Relaxed crystal structures

Gd2W2O9 (P21/c), relaxed in r2SCAN+U:
{"group": "P2_1/c", "cell": {"a": 7.589, "b": 9.731, "c": 9.183, "beta": 107.88}, "sites": [["Gd", "4e", 0.2104, 0.0479, 0.4294], ["Gd", "4e", 0.2725, 0.0571, 0.8437], ["W", "4e", 0.0767, 0.724, 0.4638], ["W", "4e", 0.4335, 0.7542, 0.7653], ["O", "4e", 0.0024, 0.0934, 0.1799], ["O", "4e", 0.0538, 0.1046, 0.6078], ["O", "4e", 0.0921, 0.2064, 0.9311], ["O", "4e", 0.2361, 0.6343, 0.143], ["O", "4e", 0.2457, 0.6845, 0.864], ["O", "4e", 0.2738, 0.6211, 0.5807], ["O", "4e", 0.3952, 0.214, 0.3362], ["O", "4e", 0.4423, 0.0926, 0.6549], ["O", "4e", 0.4899, 0.1152, 0.0916]]}

La2W2O9 (P21/c), relaxed in r2SCAN+U:
{"group": "P2_1/c", "cell": {"a": 7.731, "b": 10.041, "c": 9.34, "beta": 107.24}, "sites": [["La", "4e", 0.2218, 0.0453, 0.4234], ["La", "4e", 0.2711, 0.0534, 0.8477], ["W", "4e", 0.0751, 0.7282, 0.4669], ["W", "4e", 0.4258, 0.7509, 0.7622], ["O", "4e", 0.0071, 0.0997, 0.1708], ["O", "4e", 0.0524, 0.1068, 0.6059], ["O", "4e", 0.0866, 0.2129, 0.9252], ["O", "4e", 0.2373, 0.6361, 0.1418], ["O", "4e", 0.2394, 0.6926, 0.8618], ["O", "4e", 0.2681, 0.6252, 0.581], ["O", "4e", 0.406, 0.221, 0.3379], ["O", "4e", 0.4602, 0.0916, 0.6569], ["O", "4e", 0.4915, 0.1226, 0.098]]}

Gd2W3O12 (Pbcn), relaxed in r2SCAN+U:
{"group": "Pbcn", "cell": {"a": 14.236, "b": 10.168, "c": 10.271}, "sites": [["Gd", "8d", 0.1177, 0.2492, 0.0311], ["W", "4c", 0, 0.975, 0.25], ["W", "8d", 0.1425, 0.3905, 0.385], ["O", "8d", 0.0344, 0.3187, 0.433], ["O", "8d", 0.0611, 0.1255, 0.8632], ["O", "8d", 0.0819, 0.0764, 0.1666], ["O", "8d", 0.1383, 0.4372, 0.9129], ["O", "8d", 0.1605, 0.3602, 0.2165], ["O", "8d", 0.2355, 0.3199, 0.4772]]}
